Relaxed point defects in SrRb2Ta2O7 (I4/mmm)

Each is one defect in a periodic cell, named by the atoms that it adds and removes. Nearby atoms may have rearranged, and its site needn't be the most stable one. Unless it was free, the lattice is the bulk crystal's, which may come from another functional.

O in place of one Sr atom (O64Rb18Sr8Ta18, charge -4), loosely relaxed in r2SCAN:
108
Lattice="11.9972 0 0 0 11.9972 0 5.9986 5.9986 11.2861" pbc="T T T"
O 11.989 0.019 0.008
O 3.99 3.906 0.005
O 8.002 3.909 0.011
O 11.977 4.026 0.034
O 11.987 7.986 0.007
O 3.914 8.129 0.025
O 8.077 8.123 0.026
O 4.05 11.985 0.037
O 7.937 11.989 0.038
Sr 5.994 1.889 0.152
O 3.977 1.989 1.949
O 11.992 2.006 1.918
O 1.993 3.98 1.905
O 9.99 3.98 1.919
O 3.912 5.997 1.928
O 8.071 5.997 1.936
O 11.992 6.001 1.936
O 1.985 8.018 1.926
O 10 8.016 1.931
O 5.993 8.086 1.946
O 11.99 10.007 1.891
O 1.992 11.994 1.905
O 9.993 11.998 1.908
O 8.005 1.989 1.953
O 5.991 3.916 1.99
O 3.961 10.009 1.968
O 8.024 10.009 1.965
O 5.993 11.979 2.001
Ta 4.023 4.028 2.067
Ta 7.961 4.026 2.071
Ta 11.991 4.005 2.087
Ta 4.015 7.97 2.057
Ta 7.969 7.97 2.059
Ta 11.991 8.004 2.073
Ta 3.978 11.986 2.123
Ta 8.008 11.984 2.124
Ta 11.992 12.01 2.055
O 3.985 4.014 3.946
O 3.988 7.99 3.943
O 7.996 7.994 3.944
O 11.992 8.013 3.948
O 11.992 11.997 3.928
O 7.994 4.012 3.952
O 11.993 4.004 3.967
O 3.959 12.003 3.997
O 8.026 12 3.998
Rb 9.984 6.006 4.349
Rb 13.996 6.008 4.348
Rb 5.993 6.017 4.393
Rb 5.991 9.988 4.365
Rb 9.993 9.981 4.366
Rb 13.991 9.98 4.362
Rb 5.991 13.994 4.383
Rb 9.983 14.023 4.352
Rb 13.999 14.023 4.351
Rb 11.994 7.946 6.837
Rb 11.996 12.107 6.77
Rb 3.98 4.005 6.969
Rb 8.011 4.005 6.97
Rb 11.99 4.011 6.988
Rb 3.928 8.091 7.018
Rb 8.062 8.102 7.024
Rb 3.941 11.961 7.014
Rb 8.048 11.952 7.023
O 5.997 6.033 7.329
O 9.978 5.999 7.319
O 14.004 5.994 7.319
O 5.986 10.01 7.303
O 5.996 14.005 7.312
O 10.112 10.029 7.412
O 13.881 10.026 7.404
O 9.99 14.019 7.353
O 13.993 14.026 7.352
Ta 5.992 6.009 9.199
Ta 9.99 6.057 9.192
Ta 13.994 6.053 9.192
Ta 5.985 10.02 9.179
Ta 5.993 14.023 9.182
Ta 10.02 13.966 9.233
Ta 13.968 13.968 9.232
O 12.004 8.949 9.348
Ta 10.36 10.096 9.277
Ta 13.656 10.091 9.272
O 12.003 11.206 9.296
O 7.975 5.943 9.416
O 16.01 5.922 9.41
O 11.992 6.025 9.362
O 5.981 7.994 9.394
O 9.784 7.963 9.373
O 14.218 7.958 9.372
O 7.936 10.019 9.416
O 16.02 10.021 9.409
O 5.982 12.041 9.375
O 9.71 12.066 9.395
O 14.285 12.069 9.389
O 7.967 14.11 9.381
O 11.992 14.096 9.367
O 16.016 14.128 9.374
O 6.003 16.018 9.395
O 9.986 16.024 9.391
O 13.989 16.023 9.397
Sr 8.03 8.1 11.202
Sr 15.955 8.096 11.211
Sr 8.012 11.954 11.219
Sr 15.968 11.958 11.227
Sr 8.03 15.992 11.249
Sr 11.993 15.974 11.248
Sr 15.955 15.988 11.252

O in place of one Ta atom (O64Rb18Sr9Ta17, charge -1, atomic moments summing to 1.7 μB), loosely relaxed in r2SCAN:
108
Lattice="11.9972 0 0 0 11.9972 0 5.9986 5.9986 11.2861" pbc="T T T"
O 8.001 3.981 0.01
O 4.043 4.062 0.006
Sr 2.014 5.98 0.011
Sr 5.975 5.993 0.005
Sr 9.995 5.975 0.001
O 3.993 7.959 0.002
O 8.044 8.026 0.008
O 11.98 8.022 -0.001
O 4.016 11.986 0.004
Sr 10.147 1.909 0.086
Sr 1.897 10.161 0.076
O 8.308 11.999 0.087
Sr 1.799 1.832 0.17
O 11.97 9.725 1.513
O 12.056 6.003 1.791
O 6.073 12 1.83
O 4.032 2 1.878
O 8.12 1.982 1.949
O 11.961 2.155 1.875
O 6.009 3.934 1.914
O 2.016 4.035 1.887
O 9.984 4.124 1.936
O 7.913 5.992 1.869
O 2.017 7.944 1.946
O 6.009 8.03 1.876
O 4.068 9.982 1.895
O 4.077 5.994 1.953
O 9.985 7.853 1.987
O 8.089 9.999 1.955
O 2.102 11.955 1.955
Ta 3.98 3.985 2.097
Ta 7.995 4.005 2.089
Ta 11.982 3.982 2.126
Ta 11.981 7.902 2.142
Ta 3.987 8.002 2.103
Ta 7.986 7.976 2.089
O 10.2 11.914 2.106
Ta 3.929 11.99 2.106
Ta 7.918 11.989 2.117
O 11.472 11.887 2.663
O 3.95 3.949 3.959
O 7.982 4.031 3.956
O 12.011 4.073 3.995
O 7.937 7.945 3.955
O 3.988 8.039 3.966
O 12.001 8.063 3.994
O 11.523 11.907 3.992
O 4.08 11.998 3.976
O 8.003 11.997 3.978
Rb 13.933 10.094 4.241
Rb 13.858 13.876 4.216
Rb 5.961 5.983 4.352
Rb 9.969 6 4.419
Rb 14.028 6.005 4.404
Rb 5.98 9.98 4.399
Rb 5.982 14.018 4.375
Rb 9.924 14.109 4.386
Rb 9.821 9.843 4.457
Rb 3.977 4.007 6.885
Rb 8.029 4.041 6.917
Rb 12.014 3.991 6.928
Rb 4.012 8.026 6.912
Rb 7.989 7.991 6.95
Rb 12.016 8.031 6.933
Rb 3.974 12.003 6.895
Rb 8.038 12.007 6.907
Rb 11.974 11.994 6.998
O 6.031 5.993 7.219
O 13.952 6.014 7.348
O 10.001 9.988 7.349
O 13.987 10.015 7.343
O 6.016 10.094 7.333
O 6.015 13.98 7.264
O 10.02 14.013 7.34
O 13.973 13.988 7.342
O 10.102 6.017 7.361
Ta 5.997 6.014 9.135
Ta 6.005 14.02 9.108
Ta 10.009 6.012 9.226
Ta 14.016 6.01 9.196
O 16.004 5.996 9.226
Ta 6.005 10.004 9.207
Ta 9.983 9.994 9.218
Ta 14.009 9.995 9.21
Ta 9.986 14.011 9.207
Ta 14.004 14.007 9.205
O 8.041 6.005 9.305
O 6.013 8.031 9.257
O 16.011 14.018 9.334
O 6.019 15.985 9.288
O 10.041 8.009 9.413
O 14.002 7.999 9.403
O 8.006 10.023 9.392
O 12.007 10.015 9.39
O 16 10.022 9.361
O 10.006 12.006 9.359
O 14.011 12.005 9.412
O 6.01 12.051 9.423
O 7.998 14.012 9.355
O 12.006 13.99 9.41
O 10.048 16.002 9.393
O 13.988 16.01 9.396
O 12.05 6.013 9.518
O 5.981 6.034 11.068
O 17.969 10.029 11.248
Sr 11.962 8.041 11.284
Sr 11.96 15.961 11.281
Sr 16.066 16.084 11.282

O in place of one Ta atom (O64Rb18Sr9Ta17, charge -3), loosely relaxed in r2SCAN:
108
Lattice="11.9972 0 0 0 11.9972 0 5.9986 5.9986 11.2861" pbc="T T T"
Sr 5.999 2.025 0.014
Sr 5.983 6.004 0.002
Sr 5.995 9.973 0.011
Sr 1.868 10.177 0.126
O 8.297 12.013 0.057
Sr 1.822 1.817 0.165
Sr 10.199 1.861 0.164
Sr 10.192 10.161 0.151
O 12.07 9.788 1.71
O 12.026 2.175 1.825
O 7.971 6.006 1.841
O 12.033 5.991 1.82
O 6.074 11.987 1.77
O 4.089 2.014 1.888
O 2.026 4.05 1.875
O 5.999 4.022 1.905
O 9.974 4.065 1.923
O 4.06 5.999 1.94
O 2.034 7.925 1.868
O 9.982 7.934 1.909
O 6.006 7.994 1.916
O 4.078 9.984 1.887
O 8.022 9.997 1.95
O 2.162 11.996 1.917
O 7.985 2.016 1.959
Ta 3.978 3.997 2.091
Ta 7.982 4.024 2.075
Ta 11.985 3.997 2.113
Ta 3.981 8.002 2.089
Ta 7.994 7.995 2.074
Ta 11.991 7.985 2.088
Ta 3.992 11.998 2.103
O 10.014 12.068 2.128
Ta 7.982 12.006 2.152
O 11.353 11.702 3.04
O 7.95 4.089 3.945
O 7.967 7.935 3.944
O 3.948 3.958 3.957
O 12.01 4.051 3.99
O 12.012 7.98 3.968
O 3.941 8.052 3.956
O 4.092 11.997 3.977
O 7.924 11.996 4.007
Rb 13.795 10.173 4.15
Rb 13.772 13.805 4.149
Rb 5.938 6.01 4.33
Rb 10.001 6.012 4.373
Rb 14.005 6.004 4.368
Rb 9.898 9.856 4.414
Rb 5.982 9.954 4.375
O 11.421 12.08 4.386
Rb 5.978 14.046 4.379
Rb 9.873 14.176 4.369
Rb 3.981 3.987 6.896
Rb 8.024 4.025 6.933
Rb 12.029 3.968 6.919
Rb 3.983 8.008 6.9
Rb 8.023 7.971 6.933
Rb 12.031 8.029 6.921
Rb 4.007 11.999 6.901
Rb 8.026 11.997 6.919
Rb 11.978 12.002 7.046
O 6.029 5.995 7.212
O 10.115 6.002 7.347
O 13.955 5.999 7.346
O 6.02 9.982 7.286
O 10 9.971 7.347
O 13.994 10.017 7.332
O 6.021 14.005 7.291
O 9.997 14.022 7.34
O 13.996 13.985 7.335
Ta 6.007 5.997 9.125
Ta 10.026 6.002 9.221
Ta 14.033 6.001 9.206
O 16.015 5.989 9.215
Ta 6.008 9.99 9.167
Ta 9.991 9.985 9.216
Ta 14.019 9.991 9.202
O 6.032 11.989 9.249
Ta 6.009 13.997 9.174
Ta 9.992 14.01 9.209
Ta 14.02 14.008 9.204
O 8.046 5.996 9.287
O 6.024 8.005 9.286
O 16.003 10.005 9.339
O 16.003 13.992 9.34
O 6.027 15.983 9.309
O 10.061 7.997 9.392
O 13.992 7.997 9.375
O 8.012 9.99 9.378
O 12.01 10.016 9.373
O 10 11.998 9.357
O 14.02 11.999 9.413
O 8.014 14.003 9.379
O 12.01 13.979 9.366
O 10.059 15.998 9.388
O 13.99 16.003 9.389
O 12.057 6 9.511
O 5.986 6.014 11.07
O 5.969 10.077 11.216
O 5.969 13.855 11.201
O 10.008 5.996 11.264
O 10.051 10.039 11.284
O 13.976 9.978 11.283
Sr 7.947 11.989 11.282
Sr 16.055 11.992 11.277
O 10.06 13.962 11.282
O 13.968 14.021 11.283

O in place of one Ta atom (O64Rb18Sr9Ta17, charge -5), loosely relaxed in r2SCAN:
108
Lattice="11.9972 0 0 0 11.9972 0 5.9986 5.9986 11.2861" pbc="T T T"
Sr 5.997 1.949 0.004
O 3.997 4.003 0.009
O 7.993 3.999 0.009
Sr 1.953 5.999 0.005
Sr 5.996 5.998 0.034
Sr 10.049 5.998 0.004
O 3.997 7.996 0.008
O 7.992 7.999 0.008
Sr 5.996 10.044 0.004
Sr 1.823 1.834 0.137
Sr 10.162 1.829 0.135
Sr 1.819 10.174 0.144
Sr 10.157 10.171 0.134
O 11.986 2.2 1.738
O 11.981 9.797 1.732
O 2.198 12.006 1.729
O 9.795 12.002 1.738
O 11.996 5.998 1.797
O 5.997 11.997 1.8
O 4.076 2.023 1.895
O 7.921 2.023 1.896
O 5.996 4.045 1.901
O 2.02 4.066 1.896
O 9.972 4.075 1.894
O 4.035 5.999 1.9
O 7.948 5.999 1.899
O 2.019 7.932 1.897
O 9.971 7.918 1.893
O 5.995 7.958 1.899
O 4.068 9.975 1.896
O 7.926 9.975 1.895
Ta 3.991 3.988 2.091
Ta 8.008 3.989 2.091
Ta 11.998 4.006 2.097
Ta 3.99 8.006 2.089
Ta 8.007 8.005 2.089
Ta 11.997 7.992 2.093
Ta 4.001 11.996 2.092
Ta 7.989 11.995 2.096
O 12.021 11.986 3.583
O 3.993 3.994 3.959
O 8.004 3.991 3.959
O 11.994 4.052 3.969
O 11.994 7.945 3.966
O 3.992 8.002 3.958
O 8.004 8.004 3.957
O 4.051 11.996 3.965
O 7.943 11.996 3.967
Rb 10.19 10.189 4.18
Rb 13.821 10.173 4.201
Rb 10.196 13.796 4.174
Rb 13.816 13.812 4.191
Rb 6 5.998 4.304
Rb 9.993 5.996 4.341
Rb 13.998 5.996 4.34
Rb 5.998 9.99 4.342
Rb 5.997 14 4.342
O 12.007 11.99 5.053
Rb 11.997 3.933 6.871
Rb 3.974 3.975 6.877
Rb 8.019 3.975 6.878
Rb 3.978 8.018 6.881
Rb 8.018 8.021 6.878
Rb 11.997 8.067 6.872
Rb 3.931 11.998 6.872
Rb 8.064 11.998 6.872
O 5.999 5.996 7.186
O 10.006 6 7.271
O 13.985 5.999 7.267
O 5.995 10.008 7.268
O 5.995 13.986 7.27
O 9.982 9.981 7.373
O 14.015 9.981 7.375
Rb 11.996 11.997 7.437
O 9.984 14.011 7.373
O 14.012 14.012 7.374
Ta 5.996 5.999 9.107
Ta 9.997 5.999 9.157
O 11.996 6 9.227
Ta 13.99 5.999 9.152
Ta 5.997 10.002 9.154
Ta 9.974 9.976 9.232
Ta 14.018 9.975 9.232
O 5.992 11.996 9.23
Ta 5.997 13.994 9.156
Ta 9.974 14.02 9.231
Ta 14.017 14.019 9.232
O 8.01 5.998 9.272
O 15.981 5.997 9.264
O 5.999 8.011 9.267
O 5.998 15.982 9.27
O 10 7.992 9.363
O 13.993 7.991 9.363
O 7.991 10.002 9.359
O 11.997 9.973 9.436
O 16.001 9.999 9.367
O 9.973 11.997 9.435
O 14.021 11.997 9.438
O 7.991 13.989 9.355
O 11.997 14.02 9.436
O 16.001 13.994 9.367
O 10.002 16.001 9.357
O 13.992 16.002 9.361
O 5.992 6.001 11.034
O 10.126 5.994 11.191
O 13.877 5.995 11.192
O 6.004 10.114 11.193
O 6.005 13.874 11.191

O in place of one Ta atom (O64Rb18Sr9Ta17, charge -2, atomic moments summing to 0.9 μB), loosely relaxed in r2SCAN:
108
Lattice="11.9972 0 0 0 11.9972 0 5.9986 5.9986 11.2861" pbc="T T T"
O 7.99 3.98 0.001
Sr 1.967 5.998 0.002
O 8.003 8.022 0.001
O 4.028 11.991 0.005
Sr 10.153 1.913 0.089
Sr 10.142 10.078 0.078
O 8.311 11.997 0.093
Sr 1.803 1.849 0.157
Sr 1.803 10.143 0.153
O 12.058 6.003 1.801
O 11.958 9.811 1.83
O 6.08 12.001 1.827
O 4.05 2.003 1.874
O 8.087 1.991 1.947
O 11.973 2.186 1.854
O 2.025 4.033 1.877
O 6.003 3.952 1.901
O 9.975 4.122 1.93
O 7.907 5.997 1.854
O 9.973 7.871 1.932
O 2.024 7.974 1.887
O 6.004 8.037 1.889
O 4.065 9.993 1.881
O 2.112 11.99 1.949
O 4.063 5.999 1.95
O 8.083 10.006 1.952
Ta 3.979 3.988 2.088
Ta 7.99 4.017 2.074
Ta 11.985 4.015 2.125
Ta 3.98 8.01 2.088
Ta 7.988 7.977 2.074
Ta 11.982 7.98 2.123
Ta 3.934 11.996 2.104
Ta 7.923 11.997 2.122
O 10.172 12.008 2.099
O 11.468 11.964 2.705
O 7.955 4.051 3.942
O 7.952 7.945 3.943
O 3.952 3.944 3.952
O 12.012 4.056 4.001
O 12.008 7.955 3.999
O 3.957 8.053 3.953
O 4.072 11.999 3.977
O 8 11.998 3.983
O 11.498 12.006 4.053
Rb 13.855 10.111 4.215
Rb 13.855 13.883 4.216
Rb 5.947 5.996 4.334
Rb 9.981 6 4.391
Rb 14.016 6.002 4.377
Rb 9.895 9.839 4.386
Rb 5.984 9.972 4.378
Rb 5.984 14.025 4.376
Rb 9.895 14.161 4.391
Rb 3.997 3.987 6.899
Rb 8.013 4.024 6.938
Rb 12.018 3.991 6.933
Rb 4.003 8.008 6.903
Rb 8.01 7.971 6.938
Rb 12.019 8.008 6.936
Rb 4.011 11.998 6.91
Rb 8.019 11.996 6.927
Rb 11.971 11.994 6.983
O 6.031 5.997 7.228
O 6.019 10.011 7.305
O 10.011 9.977 7.337
O 13.988 10.012 7.332
O 6.018 13.985 7.302
O 10.017 14.012 7.336
O 13.982 13.981 7.334
O 10.094 6.001 7.369
O 13.96 6.001 7.356
Ta 5.997 5.994 9.141
Ta 10.004 5.998 9.237
Ta 14.024 5.999 9.207
O 16.007 5.994 9.235
Ta 6.008 9.99 9.181
Ta 9.987 9.986 9.209
Ta 14.013 9.991 9.204
Ta 6.008 13.997 9.177
Ta 9.987 14.005 9.208
Ta 14.011 14.002 9.205
O 8.044 5.996 9.324
O 6.019 8.01 9.296
O 6.011 11.998 9.319
O 10.014 11.996 9.35
O 15.998 14 9.35
O 6.022 15.983 9.304
O 10.052 8 9.408
O 13.999 7.993 9.399
O 8.014 10.005 9.378
O 12.011 10.008 9.378
O 15.998 9.996 9.354
O 14.014 11.997 9.406
O 8.014 13.989 9.368
O 12.01 13.981 9.39
O 10.057 15.992 9.399
O 13.993 16.002 9.398
O 12.057 6.002 9.521
O 5.979 6.009 11.078
O 5.977 10.041 11.23
O 5.982 13.95 11.227
Sr 11.971 8.04 11.282
O 10.047 10.05 11.282
Sr 11.975 11.994 11.277
Sr 16.047 11.996 11.281
O 10.03 13.949 11.282
Sr 11.97 15.956 11.281

O in place of one Ta atom (O64Rb18Sr9Ta17, charge -4, atomic moments summing to 0.8 μB), loosely relaxed in r2SCAN:
108
Lattice="11.9972 0 0 0 11.9972 0 5.9986 5.9986 11.2861" pbc="T T T"
Sr 6.001 1.958 0.007
O 4.017 4.014 0.004
O 7.98 3.991 0.004
Sr 1.947 5.998 0
Sr 5.991 5.997 0.019
Sr 10.044 5.996 -0.001
O 4.012 7.987 0.004
O 7.983 8.004 0.003
Sr 5.998 10.04 0.007
Sr 1.831 1.814 0.157
Sr 10.177 1.808 0.162
Sr 1.827 10.186 0.161
Sr 10.171 10.17 0.151
O 12.005 2.185 1.783
O 11.996 5.998 1.8
O 11.997 9.809 1.778
O 5.994 12.002 1.784
O 9.823 11.981 1.828
O 4.06 2.023 1.903
O 7.939 2.018 1.913
O 5.999 4.037 1.911
O 2.022 4.066 1.896
O 9.976 4.06 1.9
O 4.038 5.999 1.908
O 7.963 5.997 1.888
O 2.018 7.932 1.894
O 9.971 7.939 1.901
O 5.995 7.952 1.908
O 4.06 9.977 1.904
O 7.921 9.974 1.913
O 2.165 12.003 1.854
Ta 3.994 3.998 2.085
Ta 8.001 3.994 2.084
Ta 11.996 4.003 2.097
Ta 3.989 8.001 2.085
Ta 7.995 7.999 2.082
Ta 11.991 7.993 2.095
Ta 3.997 11.999 2.113
Ta 7.995 11.994 2.111
O 11.948 12.005 3.493
O 3.982 3.989 3.957
O 8.011 3.997 3.956
O 11.998 4.047 3.975
O 11.991 7.95 3.973
O 3.978 8.01 3.956
O 8.009 7.998 3.955
O 4.064 11.999 3.987
O 7.939 11.993 3.987
Rb 10.066 10.054 4.209
Rb 13.889 10.084 4.174
Rb 10.085 13.922 4.209
Rb 13.922 13.938 4.196
Rb 5.993 5.998 4.312
Rb 9.986 5.995 4.355
Rb 14.004 6.001 4.354
Rb 5.995 9.973 4.358
Rb 6.002 14.019 4.357
O 12.021 12.006 4.864
Rb 3.975 3.982 6.896
Rb 8.011 3.99 6.897
Rb 11.997 3.961 6.905
Rb 3.974 8.014 6.895
Rb 8.01 8.005 6.898
Rb 12.001 8.038 6.903
Rb 3.967 11.995 6.904
Rb 8.022 11.998 6.908
O 5.985 6 7.198
O 10.025 6 7.293
O 13.969 5.997 7.294
O 5.998 10.001 7.285
O 5.997 13.99 7.283
O 9.988 9.993 7.354
O 13.996 10.001 7.355
Rb 11.99 11.997 7.36
O 9.987 14.002 7.356
O 13.994 13.993 7.353
Ta 5.996 5.996 9.115
Ta 9.995 5.999 9.174
Ta 13.998 5.998 9.176
Ta 5.995 9.993 9.169
Ta 9.972 9.976 9.222
Ta 14.014 9.977 9.222
Ta 5.996 13.997 9.167
Ta 9.972 14.019 9.224
Ta 14.014 14.016 9.221
O 8.005 5.998 9.255
O 11.992 5.999 9.316
O 15.98 5.997 9.278
O 5.986 8.008 9.281
O 6.004 11.996 9.26
O 5.985 15.984 9.276
O 10.005 7.995 9.366
O 13.98 7.996 9.355
O 7.993 9.999 9.366
O 11.992 9.988 9.408
O 15.994 10.016 9.358
O 9.977 11.997 9.409
O 13.996 11.997 9.425
O 7.992 13.995 9.366
O 11.992 14.005 9.41
O 15.993 13.982 9.355
O 10.008 15.999 9.365
O 13.978 15.998 9.359
O 6.01 5.997 11.053
O 10.024 5.998 11.223
O 13.94 6 11.221
O 5.99 10.093 11.208
O 5.983 13.9 11.205

Rb in place of one O atom (O62Rb19Sr9Ta18, charge +3), loosely relaxed in r2SCAN:
108
Lattice="11.9972 0 0 0 11.9972 0 5.9986 5.9986 11.2861" pbc="T T T"
O 11.987 3.807 0.038
O 11.989 8.191 0.037
O 8.081 11.995 0.051
O 7.984 5.997 1.721
Ta 12.062 11.997 1.718
O 5.973 3.993 1.794
O 12.016 5.998 1.831
O 5.972 8.003 1.794
O 4.006 1.986 1.857
O 1.99 3.96 1.879
O 3.973 5.998 1.889
O 1.989 8.036 1.879
O 4.007 10.009 1.857
O 10.087 11.998 1.898
O 8.015 2.006 1.979
Ta 7.94 4.031 2.043
O 9.99 4.018 1.953
Ta 7.939 7.964 2.041
O 9.99 7.978 1.951
O 8.016 9.989 1.98
O 6.043 11.997 1.952
Ta 3.987 3.993 2.064
Ta 11.997 4.008 2.091
Ta 3.987 8.003 2.062
Ta 11.997 7.989 2.09
O 1.968 11.996 2.058
Ta 4.052 11.997 2.09
Ta 8.055 11.996 2.113
O 11.969 1.902 2.151
O 11.967 10.094 2.151
O 3.994 3.94 3.913
O 7.816 4.188 3.89
O 7.818 7.808 3.889
O 12.041 7.959 3.95
O 3.993 8.057 3.912
O 4.009 11.996 3.943
O 12.042 4.036 3.951
O 8.276 11.997 3.987
Rb 9.989 5.997 4.347
Rb 14.052 9.964 4.343
Rb 14.054 14.03 4.341
Rb 5.843 5.998 4.382
Rb 14.043 5.997 4.386
Rb 6.032 10.012 4.371
Rb 6.031 13.98 4.37
Rb 9.746 2.675 4.494
Rb 9.748 9.327 4.491
Rb 10.928 11.996 4.65
Rb 3.994 3.963 6.871
Rb 12.062 4.022 6.931
Rb 3.995 8.035 6.872
Rb 12.062 7.974 6.931
Rb 4.018 11.998 6.897
Rb 7.959 11.996 6.948
Rb 7.963 4.014 6.955
Rb 7.964 7.983 6.955
O 5.957 5.999 7.219
O 10.044 5.999 7.309
O 14.02 10.004 7.343
O 10.056 10.051 7.282
O 10.056 13.941 7.28
O 14.021 13.99 7.343
O 14.046 5.999 7.354
O 5.992 10.026 7.356
Rb 12.154 11.997 7.378
O 5.992 13.968 7.356
Ta 5.997 5.998 9.039
Ta 10.015 5.998 9.159
Ta 14.028 5.998 9.195
Ta 6.009 9.993 9.2
Ta 10.018 9.997 9.156
Ta 14.03 9.985 9.202
Ta 6.009 14.001 9.199
Ta 10.018 13.996 9.155
Ta 14.03 14.009 9.201
O 8.002 5.999 9.275
O 6.017 7.976 9.317
O 10.014 8.002 9.346
O 6.018 16.018 9.314
O 10.013 15.991 9.344
O 12.021 5.998 9.433
O 16.04 5.998 9.418
O 14.023 7.991 9.382
O 8.012 9.994 9.356
O 12.013 9.994 9.397
O 16.014 10.011 9.403
O 10.02 11.997 9.358
O 14.008 11.997 9.449
O 8.012 13.999 9.354
O 12.013 14 9.396
O 16.014 13.983 9.404
O 14.023 16.003 9.381
O 6.026 11.997 9.518
O 6.142 5.997 11.21
Sr 8.11 8.072 11.2
O 9.957 10.003 11.243
O 9.957 13.99 11.242
Sr 8.111 15.921 11.199
O 9.916 5.998 11.283
Sr 12.012 7.999 11.27
Sr 15.926 8.07 11.262
O 14.035 9.905 11.275
Sr 8.054 11.998 11.265
Sr 11.948 11.997 11.26
Sr 15.985 11.996 11.281
O 14.035 14.09 11.274
Sr 15.926 15.924 11.262
Sr 12.01 15.993 11.269

Sr in place of one O atom (O62Rb18Sr10Ta18, charge +4), loosely relaxed in r2SCAN:
108
Lattice="11.9972 0 0 0 11.9972 0 5.9986 5.9986 11.2861" pbc="T T T"
O 0.042 3.831 -0.001
O 11.788 11.996 0.031
O 8.309 11.997 0.164
O 12.054 5.998 1.738
O 2.037 3.993 1.816
O 6.005 3.964 1.848
O 4.04 5.998 1.806
O 7.987 5.998 1.798
O 2.037 8.002 1.816
O 6.005 8.033 1.847
Ta 12.013 11.996 1.831
O 4.013 1.99 1.857
O 10.023 4.037 1.867
O 10.023 7.959 1.867
O 4.013 10.006 1.859
O 6.07 11.997 1.928
O 8.093 1.988 1.992
Ta 12.055 4.035 2.032
Ta 12.056 7.96 2.032
O 8.094 10.007 1.991
O 1.954 11.999 2.013
O 12.02 1.957 2.06
Ta 4.023 4.005 2.054
Ta 7.982 4.028 2.051
Ta 4.022 7.991 2.055
Ta 7.981 7.968 2.051
O 12.021 10.04 2.061
Ta 4.047 11.997 2.085
Ta 8.043 11.996 2.175
O 10.172 11.998 2.539
O 3.995 4 3.892
O 7.954 4.094 3.906
O 12.098 4.092 3.89
O 7.955 7.902 3.906
O 12.097 7.903 3.891
O 3.995 7.997 3.893
O 4.008 11.996 3.931
O 8.008 11.996 4.117
Rb 10.019 2.491 4.152
Rb 10.02 9.508 4.15
Rb 14.062 9.944 4.32
Rb 14.065 14.049 4.322
Rb 5.963 5.998 4.364
Rb 10.019 5.996 4.376
Rb 14.063 5.998 4.407
Rb 5.994 9.955 4.382
Rb 5.993 14.037 4.382
Sr 9.846 11.996 5.584
Rb 3.988 4.049 6.852
Rb 8.019 3.974 6.883
Rb 12.009 3.996 6.897
Rb 3.989 7.947 6.852
Rb 8.017 8.021 6.883
Rb 12.011 8.002 6.899
Rb 3.998 11.997 6.888
O 6.06 5.999 7.249
O 9.984 10.23 7.2
Rb 7.516 11.997 7.209
Rb 12.364 11.995 7.161
O 9.985 13.762 7.201
O 10.031 6 7.33
O 14.077 9.937 7.336
O 14.075 14.056 7.336
O 13.943 5.997 7.373
O 5.903 9.92 7.374
O 5.902 14.073 7.372
Ta 6.01 5.998 9.062
Ta 10.006 10.017 9.137
Ta 10.006 13.977 9.138
Ta 10.014 5.998 9.173
Ta 14.024 5.999 9.196
Ta 5.972 9.951 9.224
Ta 14.019 9.968 9.193
Ta 5.972 14.042 9.222
Ta 14.019 14.025 9.193
O 16.021 5.998 9.284
O 10.003 8.022 9.262
O 8.005 10.016 9.315
O 12.001 10.011 9.275
O 8.005 13.979 9.314
O 12.001 13.982 9.276
O 10.005 15.972 9.262
O 7.994 5.997 9.42
O 6.022 7.957 9.382
O 13.991 7.98 9.435
O 10.017 11.997 9.388
O 14.015 11.997 9.378
O 6.02 16.036 9.379
O 13.991 16.014 9.436
O 12.018 5.998 9.518
O 15.995 9.977 9.46
O 5.975 11.997 9.463
O 15.995 14.016 9.461
Sr 8.104 8.064 11.212
O 10.021 9.966 11.185
Sr 8.06 11.996 11.232
Sr 12 11.996 11.238
O 10.02 14.03 11.185
Sr 8.103 15.929 11.213
O 9.951 5.998 11.285
Sr 11.999 8.025 11.271
Sr 15.945 8.066 11.251
O 13.957 9.948 11.268
Sr 15.971 11.996 11.269
O 13.958 14.045 11.268
O 6.041 14.165 11.284
Sr 15.945 15.927 11.252
Sr 11.999 15.969 11.271
